Relaxed surfaces of Sr3PuN4 (Fmm2)

Miller indices refer to the conventional cell with roughly a = 7.4 Å, b = 10.3 Å, c = 7.4 Å. A slab's termination, or an adsorbate's site, needn't be the most stable one. Unless it was free, the lattice is the bulk crystal's, which may come from another functional.

A (101) slab (16 N, 4 Pu and 12 Sr atoms, net moment 8 μB), relaxed in r2SCAN with the first 16 atoms held:
32
Lattice="5.2383 0 0 0 10.2061 0 0 0 23.6918" pbc="T T F"
Pu 5.209 5.103 10.319
Sr 0.072 0 10.419
Sr 2.663 2.552 10.391
N 0.049 3.136 10.396
N 0.049 7.07 10.396
Sr 2.663 7.655 10.391
N 3.026 5.103 10.456
N 2.732 0 10.754
Pu 2.618 0 12.938
N 2.696 1.967 13.015
Sr 0.072 2.552 13.01
Sr 2.719 5.103 13.038
Sr 0.072 7.655 13.01
N 2.696 8.239 13.015
N 0.435 0 13.075
N 0.141 5.103 13.373
Sr 0.077 2.48 7.697
Sr 0.077 7.726 7.697
N 2.693 1.951 7.848
N 2.693 8.256 7.848
Pu 2.657 0 7.893
Sr 2.693 5.103 7.906
N 0.322 0 7.99
N 0.065 5.103 8.141
N 2.721 0 15.087
Sr 0.106 0 15.483
Pu 0.022 5.103 15.507
N 3.093 5.103 15.507
Sr 2.712 2.6 15.633
N 0.086 3.131 15.58
N 0.086 7.075 15.58
Sr 2.712 7.606 15.633

A (111) slab (12 N, 3 Pu and 9 Sr atoms, net moment 6 μB), relaxed in r2SCAN with the first 8 atoms held:
24
Lattice="5.2383 0 0 -2.6468 5.7359 0 0 0 28.5377" pbc="T T F"
Sr 0.017 5.619 12.36
N 0.049 0.401 12.631
Pu -0.029 2.186 13.461
N 3.026 2.124 13.583
N 0.049 3.901 14.428
Sr 2.663 4.423 14.69
Sr 2.719 0.945 15.88
N 0.141 0.792 16.178
Sr 2.667 2.305 7.751
N 0.035 2.716 8.116
N 2.948 4.298 9.005
Pu -0.033 4.345 9.063
N 2.647 0.447 9.722
Sr 0.032 0.917 9.972
N 0.026 3.364 11.072
Sr 2.634 3.288 11.307
Sr 0.082 3.281 16.935
N 2.708 3.769 17.194
Pu -2.568 5.611 18.115
N 0.34 5.569 18.189
N 0.111 1.746 18.977
Sr 2.725 2.152 19.198
N 2.737 4.621 19.842
Sr 0.123 4.282 20.2

A (100) slab (12 N, 3 Pu and 9 Sr atoms, net moment 6 μB), relaxed in r2SCAN with the first 8 atoms held:
24
Lattice="6.3171 0 0 -1.9275 6.0159 0 0 0 24.8203" pbc="T T F"
N 0.928 1.271 11.384
Sr 3.168 0.013 11.594
Sr -0.954 3.021 11.594
N 3.122 4.279 11.803
N 3.789 1.856 13.436
Pu 2.265 3.104 13.436
N 0.611 4.175 13.436
Sr 4.376 5.997 13.436
Sr 3.233 0.079 8.064
Sr -0.911 3.103 8.064
N 0.99 1.357 8.396
N 3.555 4.872 8.529
Pu 0.08 0.109 9.749
N 4.609 1.371 9.684
N -0.1 4.807 9.684
Sr 2.224 3.048 9.813
Sr 5.344 2.95 15.29
Sr 1.179 5.989 15.29
N 3.26 4.467 15.462
N 0.975 1.337 15.579
Pu 4.322 5.923 16.915
N 4.754 1.009 16.991
N -0.489 4.836 16.991
Sr 2.143 2.937 17.052
